Relaxed structures: P-6m2 TaN(11-20) on R-3 NiTiO3(0001)

3 cells of TaN(11-20) on 2 of NiTiO3(0001), with [1-100] along [2-1-10]; the film is strained by +0.6% and −1.1% in the plane and +0.4% along its normal. The learned potential PET-MAD placed the film on the substrate, for up to three pairs of terminations. DFT then relaxed up to 6 Å on each side of the interface, with the rest of the substrate held and the rest of the film rigid, and the same atoms of each slab alone.

The interface (24 N, 16 Ni, 48 O, 24 Ta and 16 Ti atoms), relaxed in r2SCAN+rVV10:
128
Lattice="5.0184 0 0 0 8.6921 0 0 0 43.2" pbc="T T F"
Ni 2.508 1.449 7.23
Ni 5.017 5.795 7.23
O 4.362 1.4 7.584
O 1.625 3.079 7.585
O 4.046 4.214 7.582
O 1.853 5.746 7.584
O 4.134 7.425 7.585
O 1.537 8.56 7.582
Ti 5.017 2.897 8.417
Ti 2.508 7.243 8.417
Ti 0 -0.001 8.921
Ti 2.509 4.346 8.921
O 0.718 1.51 9.79
O 3.458 2.97 9.793
O 0.843 4.214 9.792
O 3.228 5.856 9.79
O 0.949 7.316 9.793
O 3.353 8.56 9.792
Ni 2.509 1.449 10.753
Ni 5.018 5.796 10.753
Ni 5.018 2.898 11.277
Ni 2.509 7.244 11.277
O 1.69 0.142 12.22
O 4.05 1.392 12.22
O 1.788 2.812 12.22
O 4.199 4.488 12.22
O 1.541 5.738 12.22
O 4.297 7.158 12.22
Ti 0 0 13.014
Ti 2.509 4.346 13.014
Ti 2.509 1.449 13.631
Ti 0 5.795 13.631
O 3.477 0.056 14.426
O 0.819 1.306 14.426
O 3.231 2.983 14.426
O 0.968 4.402 14.426
O 3.329 5.652 14.426
O 0.722 7.329 14.426
Ni 0 2.897 15.372
Ni 2.509 7.243 15.372
Ni 0 0 15.826
Ni 2.509 4.346 15.826
O 4.199 1.591 16.772
O 1.541 2.841 16.772
O 4.297 4.26 16.772
O 1.69 5.937 16.772
O 4.05 7.187 16.772
O 1.788 8.606 16.772
Ti 2.509 1.449 17.567
Ti 0 5.795 17.567
Ti 0 2.897 18.183
Ti 2.509 7.243 18.183
O 3.231 0.086 18.978
O 0.968 1.505 18.978
O 3.329 2.755 18.978
O 0.722 4.432 18.978
O 3.477 5.851 18.978
O 0.819 7.101 18.978
Ni 5.008 0.004 19.972
Ni 2.521 4.34 19.994
Ni 2.517 1.451 20.248
Ni 5.015 5.789 20.405
O 1.614 0.005 21.422
O 4.202 1.386 21.433
O 1.717 2.95 21.438
O 4.019 4.285 21.408
O 1.817 5.728 21.365
O 4.228 7.406 21.392
Ti 2.547 7.166 22.234
Ti 0.023 2.975 22.301
Ni 2.534 1.438 22.696
Ti 0.079 8.672 22.8
Ti 2.497 4.423 22.923
O 0.748 4.321 23.432
O 0.765 1.523 23.516
O 1.043 7.335 23.567
O 3.423 2.895 23.664
O 3.273 5.997 23.66
O 3.371 8.624 23.669
Ni 0.326 5.831 24.593
Ta 3.048 0.052 25.694
Ta 3.012 2.975 25.69
Ta 2.926 5.782 25.718
N 4.499 1.455 25.905
N 4.501 4.43 25.9
N 4.517 7.221 25.877
N 2.083 1.481 27.128
N 2.082 7.273 27.141
Ta 0.403 0.03 27.151
Ta 0.395 2.922 27.155
N 2.081 4.375 27.174
Ta 0.374 5.829 27.217
Ta 2.915 0.027 28.655
N 4.59 1.478 28.672
Ta 2.914 2.927 28.659
N 4.59 4.373 28.677
Ta 2.91 5.824 28.679
N 4.589 7.273 28.677
Ta 0.408 0.03 30.122
N 2.08 1.476 30.127
Ta 0.406 2.924 30.122
N 2.079 4.373 30.136
Ta 0.405 5.824 30.137
N 2.077 7.275 30.135
Ta 2.917 0.029 31.605
N 4.581 1.476 31.599
Ta 2.917 2.926 31.605
N 4.581 4.373 31.599
Ta 2.917 5.824 31.605
N 4.581 7.271 31.599
N 2.083 1.476 33.042
N 2.083 4.373 33.042
N 2.083 7.27 33.042
Ta 0.408 0.028 33.062
Ta 0.408 2.925 33.062
Ta 0.408 5.823 33.062
Ta 2.906 0.03 34.577
N 4.589 1.476 34.556
Ta 2.906 2.928 34.577
N 4.589 4.373 34.556
Ta 2.906 5.825 34.577
N 4.589 7.27 34.556
Ta 0.526 0.03 35.909
N 1.995 1.478 35.864
Ta 0.526 2.928 35.909
N 1.995 4.375 35.864
Ta 0.526 5.825 35.909
N 1.995 7.272 35.864

The strained slab of P-6m2 TaN(11-20) alone (24 N and 24 Ta atoms), relaxed in r2SCAN+rVV10:
48
Lattice="5.0184 0 0 0 8.6921 0 0 0 24" pbc="T T F"
Ta 3.01 0.025 6.94
Ta 3.011 2.923 6.94
Ta 3.01 5.82 6.94
N 4.457 1.474 7.005
N 4.457 4.371 7.006
N 4.457 7.269 7.006
Ta 0.39 0.025 8.299
N 2.057 1.474 8.303
Ta 0.39 2.923 8.299
N 2.057 4.371 8.303
Ta 0.39 5.82 8.299
N 2.057 7.269 8.303
Ta 2.907 0.025 9.797
N 4.593 1.474 9.803
Ta 2.907 2.923 9.797
N 4.593 4.371 9.803
Ta 2.907 5.82 9.797
N 4.593 7.269 9.803
Ta 0.404 0.025 11.259
N 2.075 1.474 11.268
Ta 0.404 2.923 11.259
N 2.075 4.371 11.268
Ta 0.404 5.82 11.259
N 2.075 7.269 11.268
Ta 2.915 0.026 12.74
N 4.579 1.473 12.734
Ta 2.915 2.923 12.74
N 4.579 4.37 12.734
Ta 2.915 5.821 12.74
N 4.579 7.268 12.734
Ta 0.406 0.025 14.196
N 2.08 1.473 14.177
Ta 0.406 2.922 14.196
N 2.08 4.37 14.177
Ta 0.406 5.82 14.196
N 2.08 7.267 14.177
Ta 2.903 0.027 15.711
N 4.587 1.473 15.691
Ta 2.903 2.925 15.711
N 4.587 4.37 15.691
Ta 2.903 5.822 15.711
N 4.587 7.267 15.691
Ta 0.524 0.027 17.044
N 1.993 1.474 16.998
Ta 0.524 2.925 17.044
N 1.993 4.372 16.998
Ta 0.524 5.822 17.044
N 1.993 7.269 16.998
